Relaxed crystal structures

Cd2VO3(PO4) (P21), relaxed in r2SCAN:
{"group": "P2_1", "cell": {"a": 4.753, "b": 10.847, "c": 5.646, "beta": 97.21}, "sites": [["Cd", "2a", 0.1028, 0, 0.1628], ["Cd", "2a", 0.1238, 0.8025, 0.6549], ["V", "2a", 0.3584, 0.2568, 0.8972], ["P", "2a", 0.3468, 0.5346, 0.4032], ["O", "2a", 0.1037, 0.328, 0.7127], ["O", "2a", 0.1243, 0.4705, 0.2258], ["O", "2a", 0.2087, 0.1967, 0.1283], ["O", "2a", 0.2121, 0.5995, 0.6036], ["O", "2a", 0.3863, 0.8567, 0.9963], ["O", "2a", 0.4153, 0.9482, 0.4936], ["O", "2a", 0.4837, 0.6381, 0.26]]}

K4CdP2 (R-3m), relaxed in r2SCAN:
{"group": "R-3m", "cell": {"a": 5.678, "c": 27.073}, "sites": [["Cd", "3a", 0, 0, 0], ["P", "6c", 0, 0, 0.0884], ["K", "6c", 0, 0, 0.2077], ["K", "6c", 0, 0, 0.3928]]}

Cd4P2I3 (Pa-3), relaxed in r2SCAN:
{"group": "Pa-3", "cell": {"a": 12.903}, "sites": [["Cd", "24d", 0.0418, 0.0122, 0.2636], ["Cd", "8c", 0.2211, 0.2211, 0.2211], ["P", "8c", 0.1093, 0.1093, 0.1093], ["P", "8c", 0.4507, 0.4507, 0.4507], ["I", "24d", 0.1846, 0.4409, 0.2596]]}

K6CdP2Te (R-3m), relaxed in r2SCAN:
{"group": "R-3m", "cell": {"a": 5.705, "c": 41.306}, "sites": [["Cd", "3a", 0, 0, 0], ["Te", "3b", 0, 0, 0.5], ["P", "6c", 0, 0, 0.0579], ["K", "6c", 0, 0, 0.1367], ["K", "6c", 0, 0, 0.2941], ["K", "6c", 0, 0, 0.4146]]}

K2Na2CdP2 (R-3m), relaxed in r2SCAN:
{"group": "R-3m", "cell": {"a": 5.467, "c": 25.286}, "sites": [["Cd", "3a", 0, 0, 0], ["P", "6c", 0, 0, 0.0946], ["Na", "6c", 0, 0, 0.206], ["K", "6c", 0, 0, 0.401]]}

Rb4K2CdP2Te (R-3m), relaxed in r2SCAN:
{"group": "R-3m", "cell": {"a": 5.836, "c": 43.182}, "sites": [["Cd", "3a", 0, 0, 0], ["Te", "3b", 0, 0, 0.5], ["P", "6c", 0, 0, 0.0554], ["Rb", "6c", 0, 0, 0.135], ["K", "6c", 0, 0, 0.2966], ["Rb", "6c", 0, 0, 0.4138]]}

K5CdP2I (P63/mmc), relaxed in r2SCAN:
{"group": "P6_3/mmc", "cell": {"a": 5.781, "c": 22.563}, "sites": [["Cd", "2a", 0, 0, 0], ["P", "4e", 0, 0, 0.106], ["K", "2b", 0, 0, 0.25], ["K", "4f", "1/3", "2/3", 0.0792], ["K", "4f", "2/3", "1/3", 0.1416], ["I", "2c", "1/3", "2/3", 0.25]]}

Rb2K4CdP2Te (R-3m), relaxed in r2SCAN:
{"group": "R-3m", "cell": {"a": 5.78, "c": 42.388}, "sites": [["Cd", "3a", 0, 0, 0], ["Te", "3b", 0, 0, 0.5], ["P", "6c", 0, 0, 0.0565], ["Rb", "6c", 0, 0, 0.1356], ["K", "6c", 0, 0, 0.2953], ["K", "6c", 0, 0, 0.4142]]}

Cs2K4CdP2Te (R-3m), relaxed in r2SCAN:
{"group": "R-3m", "cell": {"a": 5.858, "c": 43.912}, "sites": [["Cd", "3a", 0, 0, 0], ["Te", "3b", 0, 0, 0.5], ["P", "6c", 0, 0, 0.0545], ["Cs", "6c", 0, 0, 0.1337], ["K", "6c", 0, 0, 0.2969], ["K", "6c", 0, 0, 0.4131]]}

Rb2K4CdP2Te (R-3m), relaxed in r2SCAN:
{"group": "R-3m", "cell": {"a": 5.855, "c": 40.882}, "sites": [["Cd", "3a", 0, 0, 0], ["Te", "3b", 0, 0, 0.5], ["P", "6c", 0, 0, 0.0586], ["K", "6c", 0, 0, 0.1377], ["Rb", "6c", 0, 0, 0.2945], ["K", "6c", 0, 0, 0.4147]]}

Rb2K4CdP2Te (P4/mmm), relaxed in r2SCAN:
{"group": "P4/mmm", "cell": {"a": 5.417, "c": 12.947}, "sites": [["Cd", "1a", 0, 0, 0], ["Te", "1d", 0.5, 0.5, 0.5], ["P", "2g", 0, 0, 0.1868], ["Rb", "2h", 0.5, 0.5, 0.1356], ["K", "4i", 0, 0.5, 0.3363]]}
